Relaxed structures from a DFT study of interstitial H in amorphous In-Ga-Zn oxide (In:Ga:Zn = 3:1:2)

They can include metastable forms and reference structures, such as a clean host or a free molecule. Learned potentials proposed many of the starting structures, and made any amorphous part.

A periodic cell (Ga12HIn36O96Zn24, charge +1), relaxed in r2SCAN:
169
Lattice="12.8884 0 0 0 12.8884 0 0 0 12.8884" pbc="T T T"
In 10.527 2.063 0.026
In 1.353 5.555 0.027
O 9.858 10.411 0.097
Zn 3.555 1.283 0.185
In 9.205 5.144 0.199
O 9.096 0.325 0.308
In 0.755 12.284 0.308
O 10.567 6.937 0.362
O 4.416 2.952 0.526
In 6.537 3.073 0.539
O 12.689 9.837 0.468
O 8.632 2.834 0.816
O 4.808 10.438 1.121
O 1.987 1.044 1.224
O 0.506 7.188 1.179
O 8.009 7.633 1.439
Ga 5.671 12.244 1.416
O 0.274 4.502 1.473
In 6.448 9.139 1.473
Zn 11.207 10.756 1.457
In 0.303 2.396 1.574
O 5.095 7.402 1.627
In 1.427 9.062 1.63
O 7.374 11.394 1.604
Zn 6.566 6.07 1.679
Ga 8.426 1.294 1.879
O 12.35 12.406 1.923
O 6.561 1.137 1.961
In 11.781 6.054 2.041
O 2.089 11.054 1.996
O 11.142 2.23 2.226
O 9.809 5.197 2.233
O 6.106 4.256 2.278
Zn 4.256 3.679 2.429
O 3.008 5.091 2.674
O 4.584 12.449 2.943
Zn 2.886 1.03 2.996
O 2.832 8.557 3.153
In 3.982 10.404 3.162
O 10.466 10.911 3.224
O 9.14 0.348 3.265
In 9.066 7.015 3.276
O 11.069 7.592 3.306
Zn 11.08 0.488 3.371
O 6.066 9.732 3.429
O 1.174 2.468 3.455
In 8.393 11.084 3.476
In 0.735 11.732 3.535
O 8.322 2.974 3.625
In 3.826 6.721 3.619
O 0.223 9.692 3.65
In 10.298 3.712 3.749
O 7.12 6.396 3.719
O 4.177 2.261 3.813
In 1.308 4.591 3.775
In 5.782 0.875 4.007
O 12.128 4.919 3.959
In 6.92 4.295 4.293
O 8.749 9.029 4.263
O 2.224 0.006 4.497
In 11.071 9.394 4.482
O 1.769 6.554 4.701
O 12.391 0.078 4.822
In 6.728 8.346 4.791
O 7.265 12.241 4.794
Zn 8.483 1.414 4.881
O 5.04 4.732 5.028
In 1.518 8.731 4.991
O 9.758 5.663 5.064
Zn 11.572 6.412 5.056
O 10.275 2.085 5.211
O 3.521 10.252 5.237
O 4.775 7.466 5.334
In 0.971 1.771 5.409
O 6.668 1.954 5.58
Zn 3.814 3.34 5.59
O 1.936 3.85 5.7
O 12.087 8.047 5.866
O 1.1 10.575 6.302
In 2.957 11.968 6.292
O 7.259 7.206 6.439
Ga 6.64 11.537 6.395
Zn 4.224 8.943 6.507
O 6.407 9.742 6.452
O 10.855 10.491 6.517
O 5.114 12.598 6.542
Zn 8.825 6.105 6.646
O 7.454 4.577 6.698
In 2.092 5.948 6.686
O 12.53 2.809 6.75
In 5.646 5.836 6.755
In 12.544 12.016 6.78
Ga 10.825 2.157 6.93
O 2.262 8.108 6.899
O 1.453 0.509 7.034
Ga 5.642 1.45 7.056
O 3.955 2.111 7.121
Zn 10.937 8.579 7.338
Zn 9.691 11.745 7.432
O 3.832 5.286 7.545
O 11.064 0.431 7.645
O 7.835 12.053 7.7
O 9.666 3.02 8.043
O 0.521 5.486 7.968
Ga 7.89 3.522 8.121
O 9.361 7.653 8.081
In 7.123 8.473 8.064
In 1.062 9.373 8.054
Ga 0.382 3.675 8.181
O 4.697 9.011 8.421
O 6.574 2.226 8.482
O 3.049 11.808 8.515
In 2.723 1.211 8.642
O 6.187 6.625 8.839
O 12.261 8.444 8.845
O 12.853 11.189 8.836
O 1.981 3.19 9.096
Zn 3.238 4.719 9.308
Ga 3.822 10.341 9.337
Zn 12.688 6.5 9.45
Zn 4.457 7.304 9.42
O 10.015 11.568 9.435
O 12.163 3.086 9.57
O 10.901 5.766 9.623
Zn 8.034 11.366 9.557
O 7.581 9.519 9.7
In 11.474 0.382 9.778
O 8.091 4.341 9.769
O 2.819 6.543 9.843
Ga 9.769 7.15 9.845
O 2.16 9.581 9.835
O 0.794 0.714 9.902
In 10.217 3.803 10.036
In 11.406 10.156 9.979
O 4.375 1.146 10.058
Ga 5.633 2.508 10.096
Zn 1.465 11.719 10.053
O 4.941 4.215 10.404
In 6.737 5.739 10.716
O 10.059 1.605 10.768
O 4.802 10.709 10.834
In 0.723 2.508 10.959
Zn 2.13 7.949 10.952
O 10.588 8.536 10.96
Zn 6.202 9.302 11.024
Zn 5.44 12.61 11.014
O 8.513 6.866 11.164
O 7.451 12.187 11.23
O 0.487 6.846 11.293
Zn 8.298 1.073 11.368
O 5.375 7.541 11.404
O 11.919 11.794 11.44
O 6.706 2.113 11.521
O 2.153 11.796 11.837
Zn 3.82 4.16 12.028
H 11.132 11.643 12.002
O 1.899 3.699 12.053
O 10.608 4.024 12.105
In 12.132 8.04 12.449
O 7.353 9.68 12.522
Zn 3.574 10.694 12.53
O 12.579 1.552 12.601
In 9.041 8.404 12.595
O 2.827 8.706 12.698
O 7.106 5.106 12.753
O 3.365 5.86 12.76
Ga 8.311 11.436 12.826
O 4.82 12.828 12.808
Ga 4.211 7.439 12.875

A periodic cell (Ga12HIn36O96Zn24, charge +1), relaxed in HSE06:
169
Lattice="12.8884 0 0 0 12.8884 0 0 0 12.8884" pbc="T T T"
In 10.535 2.094 0.052
O 3.341 5.815 0.072
O 9.841 10.385 0.088
Zn 3.598 1.298 0.187
In 9.226 5.232 0.161
O 9.132 0.253 0.284
O 10.568 6.976 0.346
In 0.836 12.282 0.396
O 4.459 2.957 0.519
O 12.68 9.841 0.467
In 6.587 3.076 0.555
O 8.644 2.734 0.87
O 0.499 7.2 1.134
O 4.793 10.426 1.126
O 2.016 1.086 1.236
O 0.295 4.52 1.424
O 8.003 7.634 1.419
Zn 11.196 10.785 1.435
Ga 5.652 12.213 1.412
In 6.418 9.109 1.452
In 0.318 2.429 1.598
In 1.412 9.073 1.603
O 7.372 11.398 1.593
Zn 6.561 6.076 1.659
O 5.064 7.391 1.661
Ga 8.413 1.138 1.813
O 12.358 12.416 1.933
O 6.556 1.099 1.962
In 11.807 6.071 2.015
O 2.052 11.072 1.99
O 11.17 2.249 2.243
O 9.839 5.224 2.191
O 6.116 4.261 2.278
Zn 4.278 3.662 2.417
O 3.066 5.054 2.826
O 4.57 12.436 2.937
Zn 2.919 0.983 3.005
O 2.77 8.6 3.149
In 9.076 7.025 3.249
In 3.979 10.399 3.165
O 10.426 10.919 3.198
O 9.105 0.378 3.315
O 11.07 7.612 3.266
Zn 11.064 0.535 3.396
O 6.028 9.666 3.4
O 1.162 2.497 3.492
In 3.792 6.804 3.545
In 8.372 11.059 3.467
In 0.712 11.735 3.556
O 8.352 3.108 3.708
In 10.319 3.757 3.723
O 7.134 6.417 3.696
O 0.191 9.721 3.651
O 4.217 2.22 3.8
In 1.319 4.601 3.816
O 12.145 4.945 3.923
In 5.82 0.829 3.998
O 8.734 9.021 4.244
In 6.914 4.366 4.271
In 11.043 9.411 4.447
O 2.199 0.001 4.5
O 1.715 6.582 4.692
O 7.149 12.115 4.731
O 12.385 0.087 4.839
In 6.712 8.32 4.78
Zn 8.52 1.545 4.88
O 9.768 5.72 5.042
Zn 11.575 6.447 5.009
In 1.437 8.727 4.992
O 10.335 2.136 5.211
O 5.119 4.626 5.18
O 3.52 10.275 5.226
O 4.756 7.428 5.277
In 0.952 1.758 5.413
Zn 3.827 3.242 5.533
O 6.71 1.839 5.597
O 1.993 3.89 5.73
O 12.069 8.086 5.826
O 1.091 10.595 6.296
In 2.95 11.962 6.294
O 7.237 7.186 6.428
Zn 4.201 8.911 6.446
O 6.381 9.698 6.445
Ga 6.602 11.494 6.378
O 10.848 10.518 6.481
In 2.115 5.957 6.645
Zn 8.831 6.106 6.641
O 5.099 12.568 6.605
O 12.563 2.82 6.772
O 7.511 4.583 6.783
In 5.694 5.784 6.804
In 12.538 12.022 6.786
Ga 10.852 2.179 6.941
O 2.214 8.124 6.878
O 1.482 0.522 7.029
Ga 5.685 1.411 7.083
O 4.016 2.12 7.142
Zn 10.918 8.612 7.304
Zn 9.685 11.768 7.407
O 11.076 0.446 7.648
O 3.842 5.603 7.7
O 7.819 12.014 7.659
O 0.605 5.502 7.997
In 7.105 8.453 8.05
In 1.045 9.397 8.04
O 9.693 3.005 8.079
O 9.349 7.681 8.071
Ga 7.918 3.512 8.185
Ga 0.42 3.694 8.193
O 4.63 8.978 8.378
O 6.603 2.209 8.511
O 3.026 11.799 8.527
In 2.764 1.21 8.624
O 12.242 8.467 8.804
O 12.844 11.191 8.821
O 6.208 6.636 8.866
O 2.014 3.162 9.063
Zn 4.347 7.197 9.175
Ga 3.799 10.313 9.319
Zn 3.21 4.696 9.362
Zn 12.65 6.518 9.418
O 10 11.557 9.398
Zn 8.018 11.338 9.525
O 12.203 3.19 9.602
O 10.872 5.787 9.597
O 7.529 9.504 9.679
In 11.448 0.355 9.786
O 8.105 4.335 9.825
Ga 9.751 7.173 9.831
O 2.138 9.563 9.813
O 0.744 0.73 9.896
In 11.39 10.157 9.946
O 4.398 1.131 10.05
In 10.237 3.822 10.05
Ga 5.655 2.495 10.126
O 2.933 6.461 10.133
Zn 1.442 11.749 10.057
O 4.958 4.195 10.425
In 6.723 5.759 10.741
O 10.093 1.609 10.792
O 4.787 10.67 10.81
O 10.582 8.551 10.936
In 0.709 2.496 10.967
Zn 2.123 7.974 10.956
Zn 6.174 9.233 11.017
Zn 5.439 12.573 11.007
O 8.526 6.867 11.174
O 7.457 12.177 11.205
O 0.455 6.889 11.264
Zn 8.32 1.056 11.37
O 11.889 11.761 11.396
O 6.728 2.1 11.548
O 5.457 7.483 11.537
O 2.127 11.777 11.847
O 1.909 3.754 11.942
H 11.119 11.621 11.973
O 10.57 4.035 12.114
Zn 3.835 4.207 12.059
In 12.116 8.072 12.434
O 7.33 9.675 12.519
Zn 3.578 10.67 12.503
O 12.584 1.603 12.634
In 9.027 8.417 12.584
O 2.834 8.692 12.709
O 7.148 5.09 12.768
In 1.322 5.57 12.826
Ga 8.292 11.397 12.798
O 4.81 12.798 12.8
Ga 4.191 7.39 12.881

A periodic cell (Ga12HIn36O96Zn24, net moment 1 μB), relaxed in r2SCAN:
169
Lattice="12.8884 0 0 0 12.8884 0 0 0 12.8884" pbc="T T T"
In 10.515 2.05 0.018
In 1.347 5.535 0.009
Zn 3.496 1.188 0.129
In 0.597 12.345 0.147
In 9.179 5.122 0.202
O 9.797 10.331 0.161
O 9.079 0.323 0.318
O 10.559 6.918 0.358
O 4.389 2.874 0.531
In 6.51 3.036 0.54
O 12.661 9.837 0.485
O 8.616 2.835 0.803
O 0.494 7.185 1.146
O 4.809 10.438 1.098
O 1.951 1.024 1.216
O 7.981 7.592 1.438
Zn 11.173 10.804 1.396
Ga 5.689 12.243 1.423
O 0.28 4.509 1.484
In 6.429 9.117 1.46
In 0.319 2.406 1.551
O 5.07 7.385 1.609
In 1.412 9.056 1.62
O 7.375 11.376 1.608
Zn 6.534 6.041 1.682
Ga 8.42 1.313 1.896
O 12.342 12.401 1.886
O 6.564 1.128 2.004
In 11.77 6.057 2.03
O 2.127 11.008 2.035
O 11.155 2.232 2.202
O 9.804 5.184 2.232
O 6.082 4.223 2.287
Zn 4.235 3.623 2.416
O 3.021 5.053 2.707
O 4.588 12.43 2.939
Zn 2.896 0.988 2.951
O 2.823 8.523 3.134
In 3.967 10.382 3.134
O 9.17 0.345 3.244
O 10.486 10.904 3.209
Zn 11.098 0.478 3.329
In 9.044 6.993 3.277
O 11.05 7.576 3.308
O 1.162 2.482 3.45
O 6.04 9.708 3.414
In 8.424 11.078 3.453
In 0.73 11.716 3.488
O 8.336 2.959 3.603
In 3.827 6.714 3.592
O 0.21 9.668 3.619
O 7.097 6.363 3.725
O 4.164 2.22 3.818
In 10.301 3.708 3.755
In 1.292 4.596 3.775
O 12.114 4.923 3.963
In 5.763 0.817 4.065
O 8.732 9.019 4.239
In 6.904 4.246 4.304
In 11.07 9.386 4.47
O 2.213 12.886 4.457
O 1.747 6.558 4.684
O 12.388 0.074 4.789
In 6.712 8.341 4.783
O 7.345 12.247 4.802
Zn 8.499 1.388 4.865
In 1.526 8.74 4.965
O 5.038 4.689 5.082
O 9.74 5.662 5.068
Zn 11.553 6.417 5.062
O 10.269 2.093 5.231
O 3.526 10.229 5.213
O 4.76 7.448 5.324
In 0.955 1.757 5.382
Zn 3.785 3.29 5.548
O 6.686 1.997 5.554
O 1.937 3.867 5.707
O 12.053 8.051 5.878
O 1.09 10.578 6.23
In 2.958 11.964 6.235
O 7.238 7.211 6.434
O 6.405 9.759 6.437
Ga 6.672 11.548 6.388
O 5.16 12.662 6.364
Zn 4.202 8.926 6.499
O 10.837 10.501 6.488
O 12.53 2.805 6.739
O 7.459 4.588 6.712
In 2.086 5.955 6.661
Zn 8.819 6.126 6.654
In 5.639 5.828 6.768
In 12.543 12.022 6.757
Ga 10.828 2.15 6.949
O 2.241 8.12 6.888
O 1.455 0.508 6.991
Ga 5.651 1.488 7.027
O 3.958 2.122 7.128
Zn 10.927 8.631 7.368
Zn 9.711 11.732 7.472
O 3.813 5.443 7.635
O 11.07 0.431 7.676
O 7.841 12.037 7.726
O 0.519 5.493 7.948
In 1.029 9.4 8.015
O 9.664 3.021 8.052
Ga 7.892 3.529 8.13
O 9.338 7.671 8.068
In 7.095 8.482 8.056
Ga 0.4 3.678 8.158
O 4.691 9.013 8.405
O 3.183 11.837 8.381
O 6.571 2.232 8.473
In 2.725 1.177 8.635
O 12.856 11.163 8.743
O 6.178 6.629 8.845
O 12.258 8.443 8.859
O 2 3.227 9.079
Ga 3.833 10.389 9.292
Zn 3.191 4.785 9.359
Zn 12.633 6.497 9.406
Zn 4.429 7.313 9.4
O 10.043 11.518 9.463
O 12.173 3.112 9.556
O 10.849 5.769 9.584
Zn 8.071 11.324 9.584
O 7.556 9.497 9.707
In 11.475 0.336 9.823
O 0.91 0.75 9.835
O 8.076 4.332 9.782
Ga 9.734 7.168 9.836
O 2.166 9.657 9.784
In 10.216 3.801 10.038
O 2.803 6.618 9.963
O 4.384 1.138 10.06
Ga 5.624 2.51 10.091
In 11.492 10.191 10.14
Zn 1.286 11.7 10.192
O 4.916 4.213 10.415
In 6.712 5.732 10.723
O 10.055 1.603 10.764
O 4.788 10.711 10.818
In 0.746 2.515 10.912
Zn 1.944 8.038 10.935
O 10.541 8.53 10.953
Zn 6.169 9.294 11.024
Zn 5.448 12.596 11.006
O 8.496 6.838 11.169
O 7.463 12.171 11.232
O 0.43 6.704 11.277
H 0.51 9.224 11.317
O 12.225 11.834 11.291
Zn 8.294 1.061 11.372
O 5.37 7.521 11.406
O 6.715 2.123 11.505
O 2.224 11.899 11.881
O 1.897 3.662 12.078
O 10.597 4.019 12.107
Zn 3.819 4.116 12.059
In 12.114 8.012 12.414
O 7.323 9.661 12.516
Zn 3.555 10.69 12.535
O 12.575 1.572 12.563
In 9.013 8.375 12.599
O 2.807 8.696 12.678
O 7.075 5.081 12.761
O 3.368 5.812 12.809
Ga 4.178 7.414 12.842
Ga 8.318 11.42 12.828
O 4.893 12.86 12.807

A periodic cell (Ga12HIn36O96Zn24, net moment 1 μB), relaxed in HSE06:
169
Lattice="12.8884 0 0 0 12.8884 0 0 0 12.8884" pbc="T T T"
In 10.577 1.98 0.04
Zn 3.591 1.259 0.111
O 3.336 5.81 0.066
O 9.756 10.282 0.133
O 9.132 0.244 0.32
In 9.22 4.987 0.274
O 10.478 6.836 0.327
O 12.563 9.748 0.26
In 0.826 12.514 0.297
O 4.444 2.932 0.516
In 6.555 3.038 0.545
O 8.649 2.755 0.835
O 0.437 7.241 1.072
O 4.785 10.441 1.119
O 2.044 1.159 1.252
Zn 11.063 10.925 1.345
O 0.288 4.568 1.393
O 7.964 7.621 1.446
Ga 5.678 12.23 1.43
In 1.403 9.063 1.543
In 6.402 9.114 1.455
In 0.346 2.505 1.584
O 5.056 7.386 1.629
O 7.37 11.376 1.596
Zn 6.553 6.06 1.657
Ga 8.418 1.182 1.839
O 12.332 12.373 1.834
O 2.017 11.046 1.9
O 6.57 1.107 2.007
In 11.793 6.06 2.026
O 11.202 2.241 2.207
O 6.11 4.238 2.269
O 9.842 5.183 2.263
Zn 4.27 3.632 2.425
O 3.071 5.041 2.828
O 4.573 12.427 2.94
Zn 2.94 0.985 2.998
O 2.769 8.584 3.088
In 3.955 10.391 3.132
O 10.44 10.918 3.179
O 9.14 0.378 3.299
In 9.054 7.008 3.258
O 11.047 7.594 3.255
Zn 11.08 0.555 3.367
O 6 9.663 3.401
O 1.16 2.528 3.495
In 3.798 6.804 3.525
O 0.194 9.676 3.549
In 8.394 11.049 3.453
In 0.688 11.706 3.469
O 8.37 3.073 3.682
O 7.122 6.378 3.709
O 4.216 2.209 3.833
In 10.329 3.764 3.809
In 1.343 4.617 3.863
O 12.167 4.951 3.933
In 5.798 0.787 4.067
O 8.722 9.009 4.226
In 6.906 4.306 4.267
In 11.052 9.403 4.411
O 2.18 12.845 4.429
O 1.741 6.604 4.687
O 7.229 12.13 4.741
O 12.384 0.077 4.773
In 6.696 8.315 4.77
Zn 8.527 1.505 4.874
Zn 11.583 6.452 5.021
In 1.462 8.753 4.955
O 9.788 5.693 5.063
O 10.33 2.126 5.238
O 5.126 4.594 5.196
O 3.494 10.227 5.186
O 4.748 7.417 5.275
In 0.936 1.735 5.382
O 6.731 1.885 5.592
Zn 3.814 3.233 5.574
O 1.994 3.908 5.768
O 12.07 8.104 5.807
O 1.063 10.581 6.207
In 2.946 11.945 6.225
O 7.236 7.189 6.411
O 6.357 9.706 6.439
O 10.813 10.522 6.439
Ga 6.626 11.495 6.365
O 5.131 12.618 6.412
Zn 4.193 8.904 6.457
Zn 8.836 6.111 6.648
O 12.561 2.801 6.75
In 2.137 5.996 6.652
In 12.522 12.018 6.729
O 7.528 4.583 6.798
In 5.702 5.776 6.797
O 2.211 8.149 6.879
O 1.472 0.501 6.973
Ga 10.858 2.153 6.973
Ga 5.688 1.43 7.064
O 4.008 2.093 7.171
Zn 10.916 8.653 7.29
Zn 9.696 11.772 7.432
O 11.077 0.425 7.664
O 3.852 5.591 7.696
O 7.818 12.015 7.67
O 0.585 5.504 7.938
O 9.349 7.68 8.027
In 7.092 8.446 8.037
In 1.027 9.437 8.005
O 9.701 2.992 8.1
Ga 0.455 3.691 8.14
Ga 7.929 3.503 8.194
O 4.604 8.968 8.396
O 3.132 11.793 8.379
O 6.607 2.199 8.506
In 2.738 1.12 8.633
O 12.812 11.185 8.711
O 6.213 6.614 8.844
O 12.242 8.461 8.794
O 2.029 3.147 9.041
Zn 4.376 7.194 9.225
Zn 3.228 4.68 9.343
Zn 12.615 6.503 9.342
Ga 3.775 10.343 9.297
O 10.019 11.529 9.44
Zn 8.031 11.331 9.532
O 12.234 3.235 9.572
O 10.844 5.788 9.622
O 7.495 9.518 9.651
In 11.515 0.23 9.827
O 8.124 4.308 9.84
Ga 9.699 7.169 9.791
O 2.086 9.644 9.828
O 0.814 0.713 9.861
In 11.417 10.132 9.992
O 4.402 1.107 10.066
Ga 5.655 2.468 10.122
In 10.264 3.8 10.058
O 2.915 6.455 10.113
Zn 1.236 11.648 10.26
O 4.962 4.175 10.426
In 6.725 5.724 10.729
O 10.153 1.522 10.8
O 4.762 10.665 10.802
In 0.742 2.506 10.898
Zn 2.095 7.986 10.898
O 10.534 8.514 10.921
Zn 6.148 9.217 10.989
Zn 5.442 12.542 11.001
O 8.416 6.943 11.069
O 0.464 6.823 11.198
O 7.472 12.162 11.212
O 12.298 11.559 11.333
Zn 8.346 1.033 11.363
O 6.765 2.102 11.529
O 5.407 7.463 11.478
O 2.261 11.945 11.887
O 1.912 3.723 11.962
O 10.62 3.94 12.125
Zn 3.834 4.191 12.061
In 12.004 7.86 12.331
H 12.521 10.435 12.408
O 7.277 9.646 12.506
Zn 3.572 10.684 12.514
O 12.662 1.569 12.611
In 8.952 8.331 12.58
O 2.808 8.694 12.67
O 7.159 5.066 12.768
In 1.325 5.568 12.782
Ga 8.275 11.36 12.789
O 4.909 12.846 12.807
Ga 4.175 7.391 12.851

A periodic cell (Ga12HIn36O96Zn24, charge -1), relaxed in r2SCAN:
169
Lattice="12.8884 0 0 0 12.8884 0 0 0 12.8884" pbc="T T T"
In 10.505 2.111 0.028
Zn 3.49 1.167 0.127
In 9.184 5.274 0.111
O 9.817 10.339 0.176
In 0.552 12.273 0.187
O 9.106 0.278 0.281
O 10.638 7.014 0.309
O 4.402 2.855 0.53
In 6.53 3.03 0.562
O 12.687 9.951 0.621
O 8.614 2.772 0.843
O 0.513 7.231 1.121
O 4.815 10.425 1.102
O 1.954 1.02 1.22
O 7.999 7.576 1.389
In 6.438 9.1 1.448
Ga 5.68 12.223 1.425
In 0.323 2.405 1.55
O 0.286 4.528 1.466
Zn 11.161 10.827 1.463
O 5.073 7.386 1.607
O 7.386 11.382 1.601
Zn 6.524 6.031 1.663
In 1.408 9.079 1.67
Ga 8.413 1.194 1.824
O 6.561 1.105 2.006
In 11.783 6.11 1.974
O 12.34 12.485 1.953
O 2.156 11.02 2.097
O 11.156 2.274 2.207
O 9.81 5.233 2.153
O 6.07 4.223 2.293
Zn 4.23 3.606 2.412
O 3.024 5.04 2.721
Zn 2.905 0.968 2.946
O 4.593 12.419 2.948
In 9.047 7.005 3.248
O 2.825 8.514 3.168
In 3.978 10.37 3.156
O 9.159 0.366 3.253
O 11.052 7.601 3.283
O 10.467 10.93 3.255
Zn 11.096 0.547 3.387
O 6.061 9.707 3.401
O 1.145 2.483 3.453
In 8.406 11.067 3.464
In 0.726 11.737 3.511
In 3.818 6.695 3.618
O 8.344 3.054 3.657
In 10.305 3.742 3.689
O 7.087 6.395 3.695
O 0.214 9.689 3.66
O 4.169 2.21 3.822
In 1.278 4.594 3.762
O 12.103 4.947 3.925
In 5.771 0.808 4.071
O 8.729 9.009 4.232
In 6.895 4.298 4.308
O 2.222 0.015 4.476
In 11.07 9.393 4.478
O 1.74 6.544 4.699
O 12.396 0.078 4.833
Zn 8.504 1.46 4.839
In 6.707 8.338 4.782
O 7.328 12.229 4.797
O 9.725 5.694 5.036
Zn 11.545 6.429 5.025
In 1.5 8.723 4.997
O 5.023 4.71 5.069
O 10.312 2.085 5.186
O 3.557 10.234 5.234
O 4.757 7.451 5.332
In 0.973 1.758 5.394
Zn 3.789 3.293 5.55
O 6.695 1.988 5.56
O 1.935 3.856 5.694
O 12.063 8.044 5.854
In 2.969 11.961 6.244
O 1.114 10.564 6.261
O 7.221 7.196 6.426
O 6.428 9.752 6.438
Ga 6.683 11.542 6.395
O 5.173 12.658 6.368
Zn 4.188 8.914 6.515
O 10.845 10.486 6.493
Zn 8.818 6.126 6.643
O 12.537 2.798 6.748
O 7.45 4.588 6.707
In 2.072 5.932 6.678
In 5.628 5.824 6.778
In 12.564 12.014 6.785
Ga 10.834 2.135 6.919
O 2.245 8.098 6.905
O 1.466 0.503 7.005
Ga 5.655 1.479 7.029
O 3.965 2.116 7.125
Zn 10.924 8.605 7.359
Zn 9.73 11.716 7.485
O 3.81 5.371 7.606
O 11.072 0.429 7.681
O 7.856 12.015 7.733
O 9.665 3.012 8.018
O 0.514 5.469 7.969
In 1.031 9.382 8.049
Ga 7.892 3.516 8.112
O 9.314 7.635 8.05
In 7.096 8.469 8.05
Ga 0.395 3.657 8.182
O 4.71 9.004 8.411
O 3.234 11.845 8.374
O 6.577 2.218 8.474
In 2.74 1.16 8.645
O 12.242 8.398 8.794
O 12.874 11.163 8.757
O 6.179 6.614 8.851
O 2.003 3.208 9.081
Ga 3.833 10.383 9.291
Zn 3.199 4.755 9.353
Zn 12.632 6.499 9.428
Zn 4.441 7.313 9.421
O 10.065 11.502 9.473
O 12.169 3.066 9.571
O 10.842 5.749 9.553
Zn 8.101 11.286 9.588
O 7.553 9.467 9.713
In 11.461 0.349 9.834
O 0.956 0.737 9.844
O 8.068 4.311 9.766
Ga 9.726 7.148 9.826
O 2.19 9.647 9.793
O 2.828 6.573 9.941
In 10.211 3.79 10.02
O 4.402 1.131 10.068
Ga 5.642 2.499 10.103
In 11.534 10.178 10.17
Zn 1.265 11.686 10.241
O 4.926 4.198 10.425
In 6.699 5.7 10.723
O 10.04 1.626 10.764
O 4.788 10.704 10.822
In 0.76 2.484 10.929
Zn 1.999 8.015 10.922
O 10.43 8.544 10.885
Zn 6.16 9.287 11.025
Zn 5.456 12.582 11.005
H 0.121 9.32 11.108
O 8.52 6.748 11.208
O 7.467 12.157 11.217
O 0.444 6.733 11.277
O 12.207 11.909 11.309
Zn 8.3 1.046 11.363
O 5.37 7.514 11.417
O 6.728 2.115 11.518
O 2.209 11.889 11.924
O 1.903 3.666 12.067
Zn 3.822 4.116 12.077
O 10.551 4.057 12.09
In 12.185 8.171 12.369
O 7.33 9.66 12.508
Zn 3.548 10.673 12.538
O 12.552 1.608 12.575
In 9.045 8.405 12.564
O 2.804 8.701 12.679
O 7.063 5.061 12.764
In 1.322 5.554 12.849
O 3.359 5.81 12.824
Ga 8.326 11.4 12.812
O 4.897 12.848 12.806
Ga 4.164 7.414 12.852
